Relaxed surfaces of Rh2TiAl (I4/mmm)

Miller indices refer to the conventional cell with roughly a = 4.1 Å, c = 6.6 Å. A slab's termination, or an adsorbate's site, needn't be the most stable one. Unless it was free, the lattice is the bulk crystal's, which may come from another functional.

A (112) slab (7 Al, 14 Rh and 7 Ti atoms), relaxed in r2SCAN:
28
Lattice="4.3957 0 0 0 5.8457 0 0 0 27.7985" pbc="T T F"
Al 0.39 2.923 7.272
Ti 0.403 0 7.397
Rh 2.588 1.491 7.517
Rh 2.588 4.355 7.517
Al 2.615 0 9.541
Ti 2.613 2.923 9.494
Rh 0.404 1.46 9.56
Rh 0.404 4.385 9.56
Ti 0.528 0 11.72
Rh 2.721 1.46 11.713
Al 0.537 2.923 11.722
Rh 2.721 4.386 11.713
Al 2.961 0 13.899
Rh 0.763 1.466 13.899
Ti 2.961 2.923 13.899
Rh 0.763 4.38 13.899
Ti 0.998 0 16.078
Rh 3.201 1.46 16.086
Al 0.989 2.923 16.076
Rh 3.201 4.386 16.086
Rh 1.122 1.46 18.238
Rh 1.122 4.385 18.238
Al 3.307 0 18.258
Ti 3.309 2.923 18.304
Rh 3.334 1.491 20.281
Rh 3.334 4.355 20.281
Ti 1.124 0 20.402
Al 1.136 2.923 20.527

A (213) slab (16 Al, 32 Rh and 16 Ti atoms), relaxed in r2SCAN:
64
Lattice="4.3957 0 0 -0.5088 18.0723 0 0 0 25.9982" pbc="T T F"
Ti 0.098 18.032 7.592
Rh 2.758 1.345 7.926
Al 0.532 2.833 8.001
Rh 0.262 10.523 7.985
Al 2.448 11.822 8.059
Rh 2.701 4.148 8.594
Rh 0.213 13.279 8.563
Ti 2.385 14.609 8.715
Ti 0.47 5.611 8.81
Rh 0.14 16.111 9.204
Rh 2.615 7.032 9.281
Al 0.381 8.439 9.39
Al 2.308 17.434 9.406
Rh 0.574 0.859 9.881
Rh 2.519 9.839 9.889
Ti 0.292 11.285 10.118
Ti 2.746 2.285 10.17
Rh 0.515 3.693 10.588
Rh 2.445 12.751 10.56
Al 2.68 5.127 10.901
Al 0.222 14.128 10.889
Rh 2.376 15.567 11.244
Rh 0.443 6.532 11.263
Ti 2.603 7.97 11.556
Ti 0.146 16.986 11.588
Rh 2.816 0.347 11.956
Rh 0.366 9.359 11.957
Al 0.583 1.776 12.33
Al 2.525 10.799 12.258
Rh 2.743 3.198 12.662
Rh 0.288 12.223 12.672
Ti 0.51 4.634 13.017
Ti 2.451 13.638 12.981
Rh 2.673 6.049 13.326
Rh 0.218 15.073 13.336
Al 0.436 7.473 13.741
Al 2.378 16.495 13.668
Rh 2.595 8.912 14.041
Rh 0.145 17.925 14.043
Ti 2.815 1.285 14.41
Ti 0.358 10.302 14.442
Rh 2.518 11.74 14.735
Rh 0.585 2.704 14.755
Al 2.739 4.144 15.109
Al 0.281 13.145 15.098
Rh 0.516 5.521 15.438
Rh 2.446 14.579 15.411
Ti 0.215 15.987 15.829
Ti 2.669 6.986 15.881
Rh 0.442 8.433 16.109
Rh 2.387 17.413 16.117
Al 0.653 0.837 16.593
Al 2.58 9.832 16.608
Rh 0.346 11.24 16.717
Rh 2.821 2.161 16.794
Ti 2.491 12.661 17.188
Ti 0.577 3.663 17.283
Rh 2.748 4.992 17.435
Rh 0.26 14.123 17.404
Al 0.513 6.449 17.939
Rh 2.699 7.749 18.013
Al 2.429 15.438 17.997
Rh 0.203 16.926 18.073
Ti 2.863 0.239 18.406

A (100) slab (7 Al, 14 Rh and 7 Ti atoms), relaxed in r2SCAN:
28
Lattice="4.1335 0 0 0 6.5664 0 0 0 27.1005" pbc="T T F"
Al 0 3.283 7.207
Ti 0 0 7.303
Rh 2.067 1.675 7.445
Rh 2.067 4.892 7.445
Al 2.067 0 9.377
Rh 0 1.612 9.422
Ti 2.067 3.283 9.363
Rh 0 4.954 9.422
Ti 0 0 11.475
Rh 2.067 1.636 11.49
Al 0 3.283 11.466
Rh 2.067 4.931 11.49
Al 2.067 0 13.55
Rh 0 1.648 13.55
Ti 2.067 3.283 13.55
Rh 0 4.918 13.55
Ti 0 0 15.625
Rh 2.067 1.636 15.61
Al 0 3.283 15.635
Rh 2.067 4.931 15.61
Al 2.067 0 17.724
Rh 0 1.612 17.679
Ti 2.067 3.283 17.737
Rh 0 4.954 17.679
Rh 2.067 1.675 19.655
Rh 2.067 4.892 19.655
Ti 0 0 19.797
Al 0 3.283 19.893

A (102) slab (8 Al, 16 Rh and 8 Ti atoms), relaxed in r2SCAN:
32
Lattice="4.1335 0 0 0 10.5575 0 0 0 23.6981" pbc="T T F"
Ti 0 0.303 7.531
Al 0 5.59 7.471
Rh 0 3.03 7.622
Rh 0 8.172 7.678
Ti 2.067 3.891 8.57
Al 2.067 9.126 8.619
Rh 2.067 1.16 8.66
Rh 2.067 6.427 8.726
Ti 0 7.447 9.931
Al 0 2.195 9.953
Rh 0 4.804 10.017
Rh 0 10.113 9.967
Ti 2.067 0.479 11.203
Rh 2.067 3.114 11.233
Al 2.067 5.761 11.189
Rh 2.067 8.407 11.213
Rh 0 1.394 12.466
Ti 0 4.029 12.495
Rh 0 6.658 12.485
Al 0 9.304 12.509
Al 2.067 2.313 13.746
Rh 2.067 4.952 13.731
Rh 2.067 10.261 13.681
Ti 2.067 7.618 13.767
Rh 0 3.347 15.038
Rh 0 8.638 14.972
Ti 0 0.616 15.128
Al 0 5.939 15.079
Rh 2.067 6.893 16.02
Rh 2.067 1.478 16.076
Ti 2.067 4.205 16.167
Al 2.067 9.475 16.227
